Relaxed structures: V6Mo

The outermost plane of V on both faces of a (100) film of V6Mo was replaced by Ti, Nb or Ta. The film has 14 atoms in its cell. They relaxed, at the in-plane lattice that an earlier step gave it.

A (100) film of V6Mo, about 9 Å thick ({332} on the underlying cubic axes), relaxed in PBEsol:
14
Lattice="4.2057 0 0 0 4.9686 0 0 0 21.3184" pbc="T T F"
V 0 0.525 6.854
V 2.103 1.924 7.26
V 0 3.112 7.91
Mo 2.103 4.566 8.384
V 0 0.92 9.108
V 2.103 2.257 9.748
V 0 3.603 10.346
V 2.103 4.934 10.972
V 0 1.312 11.57
V 2.103 2.648 12.21
Mo 0 3.971 12.935
V 2.103 0.456 13.409
V 0 1.645 14.059
V 2.103 3.044 14.465

A (100) film of V6Mo, about 9 Å thick ({332} on the underlying cubic axes), with Ti for the outermost V, relaxed in PBEsol:
14
Lattice="4.2057 0 0 0 4.9686 0 0 0 20.6085" pbc="T T F"
Ti 0 0.366 6.248
V 2.103 1.928 6.912
V 0 3.077 7.568
Mo 2.103 4.564 8.015
V 0 0.907 8.744
V 2.103 2.251 9.356
V 0 3.604 9.992
V 2.103 4.933 10.616
V 0 1.318 11.252
V 2.103 2.662 11.864
Mo 0 3.973 12.593
V 2.103 0.492 13.04
V 0 1.64 13.697
Ti 2.103 3.203 14.361

A (100) film of V6Mo, about 9 Å thick ({332} on the underlying cubic axes), with Nb for the outermost V, relaxed in PBEsol:
14
Lattice="4.2057 0 0 0 4.9686 0 0 0 20.6085" pbc="T T F"
Nb 0 0.47 6.286
V 2.103 1.91 6.872
V 0 3.109 7.535
Mo 2.103 4.567 8.033
V 0 0.915 8.758
V 2.103 2.241 9.375
V 0 3.606 9.987
V 2.103 4.931 10.622
V 0 1.327 11.234
V 2.103 2.654 11.85
Mo 0 3.97 12.575
V 2.103 0.46 13.073
V 0 1.658 13.736
Nb 2.103 3.099 14.322

A (100) film of V6Mo, about 9 Å thick ({332} on the underlying cubic axes), with Ta for the outermost V, relaxed in PBEsol:
14
Lattice="4.2057 0 0 0 4.9686 0 0 0 20.6085" pbc="T T F"
Ta 0 0.439 6.299
V 2.103 1.912 6.863
V 0 3.077 7.525
Mo 2.103 4.561 8.008
V 0 0.91 8.765
V 2.103 2.238 9.376
V 0 3.607 9.987
V 2.103 4.93 10.621
V 0 1.331 11.233
V 2.103 2.659 11.843
Mo 0 3.976 12.6
V 2.103 0.491 13.083
V 0 1.657 13.746
Ta 2.103 3.13 14.309
